Relaxed structures from a DFT study of gaseous PF5; name: phosphorus pentafluoride

They can include metastable forms and fragments. An ion may have rearranged or come apart. Learned potentials proposed many of the starting structures.

The neutral form of PF5 (5 F and 1 P atoms, singlet), relaxed in ωB97X-D3(BJ):
6
pbc="F F F"
P 0 0 0
F -0.962 -1.196 0.192
F -0.964 0.915 0.865
F 0.964 -0.915 -0.864
F -0.18 0.951 -1.207
F 1.142 0.245 1.014

The cation of PF5 (5 F and 1 P atoms, charge +1, doublet), relaxed in ωB97X-D3(BJ):
6
pbc="F F F"
P -0.169 -0.404 0.25
F -1.325 0.427 -0.179
F 0.609 -0.845 -0.937
F 0.861 2.052 -1.269
F 0.703 0.374 1.168
F -0.678 -1.604 0.967

The anion of PF5 (5 F and 1 P atoms, charge -1, doublet), relaxed in ωB97X-D3(BJ):
6
pbc="F F F"
P -0.102 -0.177 0.145
F -1.374 -0.356 -0.917
F -0.966 0.976 0.985
F 0.741 -1.365 -0.664
F 0.552 0.957 -0.788
F 1.149 -0.035 1.239
